Relaxed crystal structures

AgZnInTe3 (Cm), relaxed in r2SCAN+rVV10:
{"group": "Cm", "cell": {"a": 14.841, "b": 4.46, "c": 6.355, "beta": 115.43}, "sites": [["Ag", "2a", 0, 0, 0], ["Zn", "2a", 0.3393, 0, 0.3385], ["In", "2a", 0.669, 0, 0.6553], ["Te", "2a", 0.1748, 0, 0.9368], ["Te", "2a", 0.4948, 0, 0.2487], ["Te", "2a", 0.8379, 0, 0.5656]]}

Mg2ZnTe3 (Imm2), relaxed in r2SCAN+rVV10:
{"group": "Imm2", "cell": {"a": 4.452, "b": 13.419, "c": 6.348}, "sites": [["Zn", "2a", 0, 0, 0], ["Mg", "4d", 0, 0.3353, 0.0001], ["Te", "2b", 0, 0.5, 0.2673], ["Te", "4d", 0, 0.1614, 0.2397]]}

Mg2ZnBeTe4 (I-4), relaxed in r2SCAN+rVV10:
{"group": "I-4", "cell": {"a": 6.204, "c": 12.091}, "sites": [["Mg", "2a", 0, 0, 0], ["Be", "2b", 0, 0, 0.5], ["Mg", "2c", 0, 0.5, 0.25], ["Zn", "2d", 0, 0.5, 0.75], ["Te", "8g", 0.2808, 0.2631, 0.1195]]}

Mg2ZnBeTe4 (Pc), relaxed in r2SCAN+rVV10:
{"group": "Pn", "cell": {"a": 8.729, "b": 7.485, "c": 7.13, "beta": 89.92}, "sites": [["Zn", "2a", 0.125, 0.8271, 0], ["Be", "2a", 0.8732, 0.6726, 0.4987], ["Mg", "2a", 0.6207, 0.8338, -0.001], ["Mg", "2a", 0.3754, 0.6591, 0.4969], ["Te", "2a", 0.1041, 0.8166, 0.3709], ["Te", "2a", 0.8812, 0.682, 0.8444], ["Te", "2a", 0.6442, 0.8354, 0.3888], ["Te", "2a", 0.3651, 0.6391, 0.8877]]}

Mg3ZnBeTe5 (P1), relaxed in r2SCAN+rVV10:
{"group": "P1", "cell": {"a": 7.546, "b": 7.646, "c": 6.232, "alpha": 65.94, "beta": 65.6, "gamma": 80.87}, "sites": [["Zn", "1a", 0, 0, 0], ["Be", "1a", 0.3938, 0.1862, 0.21], ["Mg", "1a", 0.7935, 0.3793, 0.412], ["Mg", "1a", 0.2004, 0.588, 0.603], ["Mg", "1a", 0.5895, 0.7979, 0.805], ["Te", "1a", 0.1199, 0.2754, 0.0655], ["Te", "1a", 0.4904, 0.465, 0.243], ["Te", "1a", 0.8972, 0.7, 0.4366], ["Te", "1a", 0.2891, 0.9178, 0.6299], ["Te", "1a", 0.6802, 0.0926, 0.8978]]}

Mg2ZnBeTe4 (Pmn21), relaxed in r2SCAN+rVV10:
{"group": "Pmn2_1", "cell": {"a": 8.608, "b": 7.588, "c": 7.144}, "sites": [["Mg", "4b", 0.249, 0.3286, 0], ["Zn", "2a", 0, 0.157, 0.4986], ["Be", "2a", 0, 0.8353, -0.0023], ["Te", "2a", 0, 0.8415, 0.3426], ["Te", "2a", 0, 0.135, 0.8693], ["Te", "4b", 0.2616, 0.3192, 0.3894]]}

Mg3ZnBeTe5 (P21), relaxed in r2SCAN+rVV10:
{"group": "P2_1", "cell": {"a": 11.595, "b": 7.17, "c": 7.623, "beta": 109.24}, "sites": [["Mg", "2a", -0.0006, 0, 0.1718], ["Be", "2a", 0.1958, -0.0012, 0.7617], ["Mg", "2a", 0.396, -0.0015, 0.3672], ["Mg", "2a", 0.599, -0.0017, 0.9698], ["Zn", "2a", 0.8115, 0.0011, 0.5597], ["Te", "2a", 0.9882, 0.3897, 0.1744], ["Te", "2a", 0.2009, 0.344, 0.7593], ["Te", "2a", 0.3864, 0.3854, 0.3702], ["Te", "2a", 0.6212, 0.3853, 0.9905], ["Te", "2a", 0.8018, 0.3705, 0.5362]]}

Mg2ZnBeTe4 (Pc), relaxed in r2SCAN+rVV10:
{"group": "Pc", "cell": {"a": 8.756, "b": 7.475, "c": 14.226, "beta": 89.98}, "sites": [["Zn", "2a", 0, 0.8452, 0], ["Mg", "2a", 0.499, 0.8419, 0.0003], ["Be", "2a", 0.2496, 0.3437, -0.0001], ["Mg", "2a", 0.7502, 0.3358, -0.0005], ["Zn", "2a", 0.5011, 0.5037, 0.2508], ["Mg", "2a", -0.0016, 0.5051, 0.2498], ["Be", "2a", 0.7497, 0.0045, 0.2499], ["Mg", "2a", 0.251, 0.0057, 0.249], ["Te", "2a", 0.9783, 0.8557, 0.1858], ["Te", "2a", 0.5225, 0.8401, 0.1947], ["Te", "2a", 0.2588, 0.3509, 0.1742], ["Te", "2a", 0.7407, 0.3157, 0.195], ["Te", "2a", 0.4791, 0.5074, 0.4364], ["Te", "2a", 0.0204, 0.4935, 0.445], ["Te", "2a", 0.7579, 0.0048, 0.4224], ["Te", "2a", 0.2414, 0.9699, 0.4444]]}

Mg2ZnBeTe4 (Pm), relaxed in r2SCAN+rVV10:
{"group": "Pm", "cell": {"a": 7.553, "b": 4.127, "c": 6.995, "beta": 85.54}, "sites": [["Mg", "1a", 0, 0, 0], ["Mg", "1b", 0.5176, 0.5, 0.0009], ["Zn", "1a", 0.2858, 0, 0.5326], ["Be", "1b", 0.7858, 0.5, 0.5358], ["Te", "1a", 0.3163, 0, 0.1629], ["Te", "1b", 0.8172, 0.5, 0.1929], ["Te", "1a", 0.6132, 0, 0.6654], ["Te", "1b", 0.0816, 0.5, 0.6748]]}

Mg2ZnBeTe4 (Cm), relaxed in r2SCAN+rVV10:
{"group": "Cm", "cell": {"a": 14.603, "b": 4.324, "c": 7.501, "beta": 99.7}, "sites": [["Mg", "2a", 0, 0, 0], ["Mg", "2a", 0.4957, 0, 0.487], ["Zn", "2a", 0.2458, 0, 0.7447], ["Be", "2a", 0.7466, 0, 0.2449], ["Te", "2a", 0.1934, 0, 0.0742], ["Te", "2a", 0.4291, 0, 0.8041], ["Te", "2a", 0.6893, 0, 0.5429], ["Te", "2a", 0.9161, 0, 0.2994]]}
